Relaxed structures from a DFT study of a regular O atom near the interface of amorphous HfO2 on amorphous InGa3Zn2O8

They can include metastable forms and reference structures, such as a clean host or a free molecule. Learned potentials proposed many of the starting structures, and made any amorphous part.

A reaction's end (Ga30HHf40In10O160Zn20, charge +1), relaxed in r2SCAN:
261
Lattice="11 0 0 0 11 0 0 0 25.96" pbc="T T T"
O 6.246 8.416 0.028
Ga 0.864 4.849 0.169
O 0.629 1.322 0.381
Ga 1.81 9.379 0.555
O 4.286 0.008 0.669
O 4.523 5.749 0.751
O 0.43 8.163 0.875
O 3.439 8.464 0.904
Zn 4.809 1.895 1.01
O 10.278 5.86 0.953
In 9.766 2.42 1.083
O 7.737 9.962 1.302
O 1.832 5.552 1.645
Zn 7.317 0.841 1.688
O 7.189 5.827 1.705
Zn 7.07 7.989 1.772
In 9.825 9.799 1.796
O 1.113 10.389 1.972
Ga 1.443 1.293 2.103
O 6.311 2.649 2.128
Zn 5.696 4.571 2.053
Ga 4.508 9.778 2.075
O 3.194 2.037 2.207
O 0.654 3.08 2.314
Ga 0.533 6.817 2.259
In 3.489 6.779 2.447
O 8.981 7.775 2.362
O 9.371 0.865 2.483
Ga 8.895 5.708 2.519
Zn 2.596 3.876 2.612
O 9.085 3.775 2.696
O 5.241 8.082 2.863
O 5.796 0.069 2.954
O 1.755 7.882 3.134
O 4.207 4.875 3.356
O 3.398 10.154 3.512
Zn 7.599 2.858 3.615
O 10.626 5.875 3.578
Zn 4.075 0.981 3.737
Ga 10.924 4.064 3.712
Ga 1.565 9.674 3.763
O 1.182 0.847 4.032
O 10.352 9.617 3.95
O 8.205 6.06 4.314
Ga 6.768 10.661 4.437
In 10.097 0.711 4.535
In 9.082 7.963 4.514
O 1.869 4.153 4.592
Ga 5.466 7.904 4.712
O 7.112 8.898 4.705
O 8.021 1.001 4.915
O 3.427 6.861 4.865
O 10.418 2.908 5.066
O 6.67 3.564 5.105
Ga 3.476 5.036 5.132
O 3.78 1.988 5.288
In 1.776 2.205 5.526
Ga 7.223 5.213 5.557
O 1.629 9.302 5.616
O 5.86 6.423 5.694
O 5.872 0.231 5.946
Ga 2.715 7.965 6.119
Zn 5.13 2.966 6.171
O 4.539 8.668 6.333
O 9.712 7.942 6.484
O 10.671 0.303 6.563
Ga 7.442 1.119 6.748
Zn 0.012 9.363 6.681
Ga 10.325 3.465 6.832
O 4.027 4.508 6.828
Ga 4.807 10.324 7.086
O 10.479 5.214 7.248
O 0.964 2.746 7.341
O 7.898 5.198 7.296
Zn 5.627 7.178 7.416
O 3.136 0.142 7.49
O 6.281 2.298 7.588
O 9.017 2.346 7.558
Ga 9.079 6.649 7.635
O 2.019 7.386 7.71
H 3.315 1.058 7.793
O 8.24 10.779 7.818
Ga 9.867 0.641 8.193
O 7.373 7.641 8.217
Zn 0.883 5.871 8.284
O 5.761 10.371 8.623
In 7.629 3.609 8.698
O 0.401 9.772 8.659
Ga 4.136 4.612 8.786
O 4.517 6.624 8.882
Ga 7.432 9.401 8.868
Ga 2.158 10.296 8.934
Zn 1.667 2.658 9.041
O 3.697 2.775 9.062
Zn 5.503 1.468 9.2
O 10.182 6.889 9.227
Ga 2.831 7.351 9.444
O 3.453 9.149 9.526
O 5.934 4.583 9.584
O 2.339 5.409 9.581
O 1.91 0.763 9.953
O 9.895 0.997 10.022
Ga 10.707 8.666 10.022
O 7.167 2.028 10.104
O 8.931 9.313 10.131
In 6.284 6.607 10.198
O 8.834 4.147 10.44
O 6.403 8.802 10.486
O 1.344 7.813 10.599
Ga 9.532 5.852 10.692
Ga 4.841 9.848 10.674
O 4.8 0.671 10.772
O 1.112 3.112 10.789
Ga 8.303 0.901 11.017
Zn 0.461 0.43 11.145
In 3.282 1.972 11.192
O 8.114 6.836 11.175
Ga 1.829 4.781 11.437
Zn 7.221 3.444 11.575
O 3.548 4.005 11.627
O 10.955 5.299 11.69
Ga 7.933 8.78 11.692
O 0.079 9.582 11.846
O 5.045 6.662 11.871
In 10.253 3.126 12.042
O 7.67 10.656 12.209
O 4.476 9.33 12.38
O 8.347 2.076 12.503
Ga 4.712 5.034 12.528
Ga 1.135 8.018 12.495
O 10.962 1.267 12.82
O 2.099 6.295 12.815
O 2.79 0.917 12.913
O 6.227 4.117 12.976
Zn 5.674 8.035 13.192
O 1.285 3.707 13.328
O 10.576 7.391 13.396
O 7.579 8.216 13.384
Zn 10.371 10.38 13.472
Zn 3.443 10.205 13.633
O 9.697 4.181 13.82
Hf 0.236 5.507 13.88
Hf 7.402 0.783 14.093
Hf 1.549 1.918 14.104
O 2.095 8.596 14.058
O 4.28 5.213 14.37
Zn 8.908 7.427 14.541
O 5.715 2.011 14.708
Hf 3.173 6.908 14.714
O 8.919 10.657 14.73
Hf 5.738 4.004 15.049
O 4.913 7.921 14.971
O 0.54 10.8 15.045
O 8.449 2.117 15.337
O 6.114 10.597 15.259
O 1.652 5.656 15.368
O 3.014 2.413 15.495
O 3.295 10.553 15.526
O 7.332 5.044 15.595
O 10.065 5.937 15.619
O 0.371 2.208 15.747
Hf 9.135 4.062 15.825
Hf 9.934 0.841 16.1
Hf 4.592 0.968 16.114
O 7.944 7.858 16.165
Hf 1.557 9.452 16.156
Hf 6.163 8.849 16.422
O 2.693 7.662 16.602
O 10.986 8.1 16.7
O 5.395 3.951 17.03
Hf 1.821 2.986 17.149
O 10.956 4.118 17.07
Hf 0.683 6.201 17.085
O 10.127 10.376 17.491
O 5.95 1.209 17.601
O 5.473 7.184 17.556
O 8.437 4.269 17.735
Hf 9.132 8.487 17.74
Hf 6.85 5.628 17.8
O 9.516 1.832 17.874
O 3.493 1.868 17.887
O 4.935 9.719 17.907
O 7.492 9.698 17.884
O 2.145 10.083 17.896
O 2.185 4.818 18.016
Hf 3.682 8.08 18.431
O 1.041 1.774 18.557
O 8.238 6.844 18.692
Hf 5.274 2.84 18.793
Hf 10.054 3.646 18.91
O 10.753 5.763 18.917
O 1.655 7.51 18.988
Hf 10.072 0.415 19.242
Hf 6.408 10.938 19.199
Hf 2.678 0.492 19.313
O 6.084 4.764 19.422
O 10.135 8.436 19.543
O 3.838 6.454 19.671
O 6.916 2.096 19.789
Hf 1.784 5.617 19.922
O 4.632 0.931 19.985
O 3.26 9.421 20.09
O 8.359 10.803 20.106
O 0.772 10.789 20.184
O 0.736 3.893 20.328
O 8.87 4.53 20.296
O 4.186 3.442 20.428
O 9.861 2.076 20.451
Hf 9.462 6.508 20.453
Hf 0.967 8.771 20.507
O 6.132 9.74 20.905
O 2.373 1.589 21.129
Hf 4.745 5.325 21.169
Hf 7.601 3.258 21.273
O 0.407 6.789 21.277
O 8.048 7.687 21.323
Hf 0.567 2.27 21.513
O 2.664 5.59 21.748
Hf 8.085 9.635 21.791
Hf 4.374 9.048 21.859
O 10.256 9.457 21.927
Hf 4.217 2.006 21.987
O 6.64 4.909 21.983
O 5.283 7.179 22.018
O 2.285 8.441 22.145
O 6.229 2.144 22.51
O 9.134 5.743 22.524
O 4.253 10.965 22.526
O 8.711 2.788 22.914
O 4.245 3.967 22.9
Hf 7.223 6.688 22.951
O 0.505 3.455 23.12
Hf 1.635 6.768 23.068
O 0.429 0.927 23.227
O 7.122 8.736 23.459
O 8.653 10.76 23.475
Hf 10.65 10.149 23.723
Hf 9.689 4.334 23.822
O 3.182 1.719 24.017
O 0.354 8.215 23.984
O 4.257 8.925 24.017
Hf 7.112 2.22 24.402
O 3.088 6.344 24.421
O 0.299 5.79 24.506
O 5.78 5.964 24.47
Hf 3.941 10.867 24.558
O 6.094 0.328 24.718
Hf 1.285 2.158 24.657
Hf 4.14 4.473 24.775
O 8.409 6.74 24.776
O 8.036 3.983 24.999
O 1.938 10.324 24.965
Hf 7.493 9.93 25.12
Hf 4.617 7.456 25.344
O 5.436 3.016 25.422
Hf 10.183 7.361 25.379
O 10.671 3.495 25.518
O 2.331 3.809 25.488
O 9.595 9.435 25.476
Zn 7.216 5.516 25.791
O 8.237 1.349 25.899

A reaction's end (Ga30HHf40In10O160Zn20, charge +1), relaxed in HSE06:
261
Lattice="11 0 0 0 11 0 0 0 25.96" pbc="T T T"
O 6.236 8.426 0.034
Ga 0.858 4.863 0.155
O 0.624 1.336 0.385
Ga 1.804 9.385 0.564
O 4.295 0.007 0.671
O 4.509 5.769 0.759
O 10.269 5.875 0.947
O 0.43 8.167 0.873
O 3.429 8.47 0.924
Zn 4.795 1.903 0.999
In 9.773 2.422 1.089
O 7.754 9.967 1.286
O 1.819 5.561 1.639
Zn 7.315 0.84 1.672
O 7.192 5.831 1.702
Zn 7.076 7.995 1.767
In 9.821 9.809 1.805
O 1.087 10.4 1.968
Ga 1.428 1.296 2.111
O 6.295 2.644 2.13
Zn 5.687 4.583 2.055
Ga 4.494 9.78 2.081
O 3.174 2.04 2.192
O 0.638 3.071 2.327
Ga 0.523 6.819 2.252
O 8.991 7.791 2.37
O 9.375 0.864 2.498
Ga 8.894 5.707 2.517
In 3.474 6.782 2.468
Zn 2.576 3.879 2.604
O 9.081 3.777 2.688
O 5.226 8.085 2.879
O 5.794 0.053 2.954
O 1.733 7.891 3.14
O 4.185 4.874 3.346
O 3.367 10.174 3.494
Zn 7.59 2.867 3.606
O 10.622 5.865 3.565
Zn 4.075 0.996 3.706
Ga 10.908 4.054 3.719
Ga 1.54 9.68 3.749
O 10.382 9.616 3.962
O 1.174 0.853 4.053
O 8.206 6.069 4.309
Ga 6.766 10.665 4.437
In 9.102 7.956 4.506
In 10.095 0.715 4.55
O 1.857 4.133 4.588
Ga 5.532 7.907 4.704
O 7.148 8.907 4.681
O 8.018 0.981 4.935
O 3.353 6.81 4.857
O 10.394 2.91 5.074
O 6.662 3.57 5.091
Ga 3.462 5.008 5.126
O 3.785 1.992 5.262
In 1.8 2.217 5.53
Ga 7.23 5.208 5.549
O 1.678 9.336 5.644
O 5.85 6.403 5.664
O 5.854 0.208 5.941
Ga 2.736 7.924 6.119
Zn 5.126 2.956 6.176
O 4.566 8.628 6.275
O 9.728 7.905 6.464
H 2.427 10.356 6.519
O 10.635 0.264 6.573
Zn 10.991 9.336 6.712
Ga 7.41 1.097 6.752
Ga 10.338 3.452 6.844
O 4.019 4.5 6.824
Ga 4.768 10.296 7.062
O 0.968 2.712 7.329
O 7.904 5.195 7.284
O 10.488 5.196 7.268
O 2.958 10.792 7.272
Zn 5.642 7.152 7.399
O 6.291 2.302 7.58
O 9.022 2.349 7.57
Ga 9.082 6.635 7.636
O 2.027 7.4 7.714
O 8.205 10.784 7.834
Ga 9.832 0.65 8.19
O 7.372 7.651 8.196
Zn 0.879 5.887 8.303
O 5.703 10.372 8.595
In 7.63 3.606 8.7
O 0.401 9.742 8.673
Ga 4.157 4.64 8.786
O 4.519 6.637 8.876
Ga 7.399 9.401 8.863
Ga 2.163 10.265 8.921
Zn 1.767 2.594 8.996
O 3.748 2.835 9.131
Zn 5.45 1.507 9.191
O 10.168 6.878 9.229
Ga 2.829 7.354 9.459
O 5.961 4.626 9.554
O 2.352 5.427 9.588
O 3.434 9.141 9.604
O 1.947 0.744 9.921
O 9.879 0.978 10.014
Ga 10.696 8.661 10.032
O 7.144 2.043 10.106
O 8.918 9.301 10.121
In 6.277 6.622 10.205
O 8.833 4.143 10.44
O 6.394 8.818 10.47
O 1.32 7.786 10.603
Ga 9.524 5.844 10.695
Ga 4.832 9.862 10.697
O 4.793 0.679 10.774
O 1.132 3.097 10.752
Ga 8.289 0.923 11.011
Zn 0.47 0.433 11.105
In 3.284 1.979 11.206
O 8.108 6.839 11.155
Ga 1.828 4.764 11.412
Zn 7.244 3.456 11.592
O 3.533 4 11.674
O 10.955 5.277 11.682
Ga 7.927 8.796 11.674
O 0.085 9.579 11.836
O 5.057 6.652 11.88
In 10.281 3.122 12.046
O 7.667 10.673 12.199
O 4.516 9.346 12.405
O 8.37 2.08 12.499
Ga 4.708 5.032 12.543
Ga 1.127 8.003 12.492
O 10.989 1.263 12.796
O 2.095 6.286 12.82
O 2.798 0.919 12.914
O 6.217 4.106 12.987
Zn 5.689 8.031 13.203
O 1.27 3.688 13.326
O 10.578 7.371 13.387
O 7.594 8.223 13.36
Zn 10.393 10.403 13.457
Zn 3.437 10.2 13.632
O 9.703 4.177 13.82
Hf 0.249 5.494 13.874
Hf 7.409 0.779 14.093
Hf 1.554 1.904 14.107
O 2.092 8.59 14.054
O 4.291 5.217 14.385
Zn 8.915 7.437 14.526
O 5.724 2.007 14.724
Hf 3.173 6.906 14.714
O 8.934 10.668 14.716
O 4.917 7.912 14.978
Hf 5.741 3.999 15.058
O 0.549 10.802 15.05
O 8.461 2.112 15.338
O 6.126 10.596 15.269
O 1.658 5.656 15.368
O 3.015 2.402 15.5
O 3.297 10.551 15.528
O 7.335 5.031 15.608
O 10.08 5.922 15.617
O 0.377 2.203 15.749
Hf 9.142 4.059 15.822
Hf 9.94 0.836 16.1
Hf 4.6 0.956 16.118
O 7.96 7.873 16.156
Hf 1.566 9.444 16.159
Hf 6.168 8.837 16.428
O 2.701 7.663 16.6
O 10.994 8.09 16.707
O 5.41 3.949 17.046
Hf 1.823 2.974 17.149
O 10.959 4.105 17.075
Hf 0.679 6.183 17.08
O 10.119 10.368 17.488
O 5.947 1.198 17.611
O 5.49 7.173 17.563
O 8.449 4.262 17.736
Hf 9.135 8.479 17.741
Hf 6.853 5.601 17.814
O 9.53 1.824 17.876
O 3.498 1.863 17.886
O 4.94 9.701 17.908
O 7.489 9.678 17.893
O 2.156 10.068 17.898
O 2.176 4.812 18.012
Hf 3.687 8.067 18.433
O 1.054 1.754 18.551
O 8.246 6.832 18.689
Hf 5.274 2.823 18.802
Hf 10.06 3.638 18.914
O 10.762 5.752 18.924
O 1.665 7.5 18.994
Hf 10.08 0.408 19.239
Hf 6.407 10.924 19.2
Hf 2.679 0.482 19.31
O 6.106 4.732 19.444
O 10.139 8.422 19.545
O 3.839 6.428 19.661
O 6.91 2.082 19.803
Hf 1.783 5.609 19.917
O 4.628 0.924 19.984
O 3.274 9.405 20.09
O 8.363 10.794 20.099
O 0.781 10.774 20.174
O 0.744 3.881 20.326
O 8.882 4.518 20.306
O 9.889 2.061 20.444
O 4.195 3.435 20.438
Hf 9.462 6.504 20.449
Hf 0.969 8.761 20.503
O 6.138 9.743 20.911
O 2.375 1.579 21.129
Hf 4.733 5.324 21.177
Hf 7.568 3.281 21.269
O 0.409 6.788 21.278
O 8.055 7.687 21.328
Hf 0.575 2.265 21.514
O 2.66 5.598 21.747
Hf 8.091 9.634 21.785
Hf 4.379 9.053 21.864
O 10.259 9.463 21.926
Hf 4.214 2.002 21.991
O 6.623 4.924 21.996
O 5.277 7.184 22.011
O 2.285 8.442 22.141
O 6.219 2.163 22.522
O 9.121 5.746 22.53
O 4.26 10.968 22.538
O 8.691 2.8 22.901
O 4.228 3.966 22.902
Hf 7.216 6.699 22.95
O 0.498 3.449 23.122
Hf 1.634 6.778 23.064
O 0.432 0.93 23.236
O 7.111 8.746 23.446
O 8.657 10.748 23.476
Hf 10.652 10.152 23.719
Hf 9.687 4.329 23.809
O 3.176 1.716 24.025
O 0.358 8.222 23.984
O 4.252 8.928 24.024
Hf 7.105 2.239 24.405
O 3.085 6.354 24.423
O 0.291 5.798 24.5
O 5.769 5.979 24.477
Hf 3.943 10.868 24.565
O 6.11 0.338 24.73
Hf 1.282 2.168 24.663
Hf 4.133 4.489 24.768
O 8.401 6.78 24.775
O 8.031 4.005 24.978
O 1.948 10.329 24.981
Hf 7.495 9.92 25.108
O 5.428 3.035 25.422
Hf 10.183 7.372 25.376
Hf 4.606 7.462 25.36
O 10.666 3.507 25.523
O 2.325 3.822 25.483
O 9.602 9.441 25.473
Zn 7.226 5.537 25.782
O 8.241 1.397 25.912

A reaction's end (Ga30HHf40In10O160Zn20, charge +1), relaxed in HSE06:
261
Lattice="11 0 0 0 11 0 0 0 25.96" pbc="T T T"
O 6.236 8.419 0.04
Ga 0.859 4.865 0.159
O 0.617 1.338 0.368
Ga 1.808 9.37 0.541
O 4.292 10.998 0.668
O 4.508 5.771 0.777
O 0.456 8.139 0.857
O 3.428 8.464 0.939
Zn 4.793 1.899 0.983
O 10.266 5.868 0.952
In 9.77 2.426 1.088
O 7.744 9.968 1.286
Zn 7.306 0.844 1.667
O 1.816 5.553 1.655
O 7.194 5.833 1.708
Zn 7.087 7.987 1.764
In 9.814 9.819 1.79
O 1.072 10.403 1.928
Ga 1.425 1.297 2.091
O 6.282 2.636 2.136
Zn 5.68 4.582 2.066
Ga 4.485 9.773 2.083
O 3.168 2.032 2.169
O 0.628 3.055 2.327
Ga 0.517 6.814 2.255
O 9.017 7.8 2.359
O 9.376 0.856 2.498
Ga 8.9 5.683 2.517
In 3.466 6.776 2.502
Zn 2.575 3.862 2.602
O 9.072 3.766 2.679
O 5.218 8.084 2.901
O 5.787 0.042 2.951
O 1.713 7.901 3.155
O 4.167 4.86 3.357
O 3.345 10.184 3.486
Zn 7.593 2.865 3.609
O 10.624 5.847 3.57
Zn 4.089 1.004 3.682
Ga 10.946 4.038 3.748
Ga 1.513 9.7 3.693
O 10.421 9.617 3.961
O 1.18 0.822 4.055
O 8.198 6.087 4.297
Ga 6.767 10.675 4.433
In 9.141 7.948 4.489
In 10.091 0.725 4.55
O 1.831 4.052 4.601
Ga 5.595 7.935 4.71
O 7.196 8.924 4.665
O 8.015 0.986 4.938
O 3.252 6.743 4.878
O 10.353 2.9 5.072
O 6.661 3.589 5.079
Ga 3.422 4.951 5.135
O 3.817 2.043 5.209
Ga 7.229 5.222 5.542
In 1.843 2.115 5.585
O 5.843 6.417 5.659
O 1.692 9.328 5.658
O 5.851 0.19 5.938
Zn 5.148 2.966 6.18
Ga 2.786 7.873 6.166
H 2.17 10.079 6.173
O 4.567 8.629 6.252
O 9.749 7.882 6.453
O 10.644 0.256 6.569
Ga 7.396 1.068 6.758
Ga 10.349 3.445 6.839
O 4.017 4.49 6.833
Zn 10.932 9.335 6.78
Ga 4.699 10.333 7.059
O 2.941 10.828 7.227
O 0.971 2.689 7.332
O 7.908 5.195 7.275
O 10.499 5.186 7.277
Zn 5.65 7.164 7.402
O 6.3 2.296 7.577
O 9.036 2.35 7.582
Ga 9.087 6.626 7.639
O 2.005 7.418 7.733
O 8.226 10.775 7.829
Ga 9.84 0.665 8.196
O 7.383 7.654 8.185
Zn 0.874 5.884 8.334
O 5.708 10.369 8.568
In 7.635 3.604 8.698
O 0.408 9.765 8.685
Ga 4.153 4.645 8.79
Ga 2.197 10.325 8.843
O 4.513 6.652 8.868
Ga 7.391 9.405 8.857
Zn 1.77 2.592 9.006
O 3.752 2.839 9.139
Zn 5.452 1.493 9.182
O 10.168 6.883 9.228
O 5.962 4.635 9.54
Ga 2.823 7.377 9.473
O 2.359 5.438 9.598
O 3.416 9.16 9.602
O 1.954 0.753 9.928
O 9.882 0.981 10.023
Ga 10.705 8.679 10.041
O 7.145 2.045 10.104
O 8.918 9.303 10.12
In 6.271 6.624 10.204
O 8.829 4.15 10.441
O 6.388 8.82 10.463
O 1.309 7.778 10.614
O 1.116 3.113 10.748
Ga 9.522 5.851 10.698
Ga 4.818 9.859 10.69
O 4.808 0.676 10.776
Ga 8.288 0.924 11.011
Zn 0.482 0.43 11.104
In 3.299 1.974 11.204
O 8.103 6.843 11.152
Ga 1.826 4.766 11.419
Zn 7.245 3.456 11.592
O 3.53 3.996 11.679
O 10.95 5.287 11.688
Ga 7.922 8.799 11.669
O 0.086 9.582 11.842
O 5.052 6.65 11.879
In 10.281 3.123 12.041
O 7.666 10.674 12.2
O 4.505 9.341 12.4
O 8.371 2.081 12.5
Ga 4.706 5.03 12.544
Ga 1.124 8.006 12.499
O 10.996 1.266 12.796
O 2.094 6.289 12.826
O 2.807 0.926 12.918
O 6.216 4.106 12.987
Zn 5.684 8.033 13.2
O 1.272 3.694 13.324
O 10.576 7.375 13.396
O 7.588 8.226 13.355
Zn 10.393 10.411 13.458
Zn 3.437 10.201 13.632
O 9.705 4.174 13.822
Hf 0.246 5.496 13.877
Hf 7.41 0.779 14.093
Hf 1.557 1.912 14.104
O 2.091 8.591 14.061
O 4.291 5.217 14.387
Zn 8.912 7.448 14.523
O 5.726 2.008 14.725
Hf 3.172 6.904 14.716
O 8.933 10.668 14.717
O 4.917 7.912 14.978
Hf 5.74 3.999 15.059
O 0.547 10.798 15.054
O 8.463 2.111 15.339
O 6.126 10.596 15.27
O 1.657 5.654 15.37
O 3.018 2.406 15.501
O 3.297 10.552 15.53
O 7.334 5.03 15.61
O 10.08 5.921 15.621
O 0.383 2.201 15.749
Hf 9.141 4.06 15.822
Hf 9.942 0.836 16.1
Hf 4.599 0.957 16.117
O 7.96 7.874 16.154
Hf 1.566 9.442 16.158
Hf 6.167 8.837 16.427
O 2.7 7.66 16.602
O 10.995 8.089 16.71
O 5.41 3.95 17.048
O 10.958 4.102 17.077
Hf 0.678 6.182 17.08
Hf 1.824 2.973 17.15
O 10.117 10.367 17.49
O 5.947 1.196 17.612
O 5.49 7.171 17.563
O 8.448 4.261 17.739
Hf 9.135 8.477 17.741
Hf 6.851 5.6 17.815
O 9.531 1.823 17.877
O 3.499 1.861 17.887
O 4.941 9.7 17.911
O 7.489 9.676 17.894
O 2.159 10.063 17.9
O 2.176 4.811 18.014
Hf 3.687 8.067 18.433
O 1.055 1.751 18.553
O 8.246 6.832 18.691
Hf 5.274 2.821 18.801
Hf 10.058 3.637 18.914
O 10.761 5.751 18.926
O 1.665 7.5 18.998
Hf 10.079 0.406 19.239
Hf 6.406 10.92 19.2
Hf 2.679 0.479 19.309
O 6.108 4.729 19.448
O 10.138 8.422 19.547
O 3.84 6.426 19.662
O 6.91 2.081 19.804
Hf 1.783 5.609 19.918
O 4.629 0.923 19.985
O 3.274 9.402 20.094
O 8.362 10.792 20.1
O 0.78 10.774 20.175
O 0.744 3.88 20.325
O 8.883 4.518 20.31
O 9.887 2.06 20.444
O 4.195 3.434 20.438
Hf 9.462 6.505 20.45
Hf 0.969 8.76 20.505
O 6.137 9.74 20.912
O 2.377 1.576 21.13
Hf 4.733 5.322 21.176
Hf 7.567 3.281 21.267
O 0.408 6.787 21.281
O 8.054 7.686 21.332
Hf 0.576 2.262 21.509
O 2.66 5.598 21.748
Hf 8.09 9.633 21.787
Hf 4.379 9.049 21.867
O 10.259 9.467 21.926
Hf 4.215 1.999 21.989
O 6.622 4.923 22
O 5.277 7.18 22.014
O 2.285 8.442 22.145
O 6.219 2.161 22.522
O 9.12 5.748 22.535
O 4.262 10.964 22.538
O 8.69 2.799 22.901
O 4.225 3.964 22.902
Hf 7.214 6.698 22.954
O 0.497 3.45 23.117
Hf 1.633 6.777 23.065
O 0.432 0.931 23.232
O 7.107 8.745 23.447
O 8.657 10.744 23.482
Hf 10.653 10.153 23.72
Hf 9.687 4.327 23.808
O 3.176 1.715 24.026
O 0.349 8.22 23.98
O 4.254 8.923 24.031
Hf 7.107 2.239 24.403
O 3.083 6.353 24.429
O 0.291 5.798 24.503
O 5.764 5.975 24.485
Hf 3.943 10.865 24.562
O 6.11 0.337 24.732
Hf 1.282 2.175 24.655
Hf 4.133 4.488 24.766
O 8.395 6.783 24.782
O 8.03 4.005 24.977
O 1.947 10.319 24.966
Hf 7.492 9.917 25.108
O 5.43 3.035 25.419
Hf 10.182 7.369 25.377
Hf 4.603 7.457 25.373
O 10.666 3.51 25.521
O 2.325 3.824 25.486
O 9.607 9.441 25.484
Zn 7.225 5.534 25.787
O 8.24 1.398 25.914
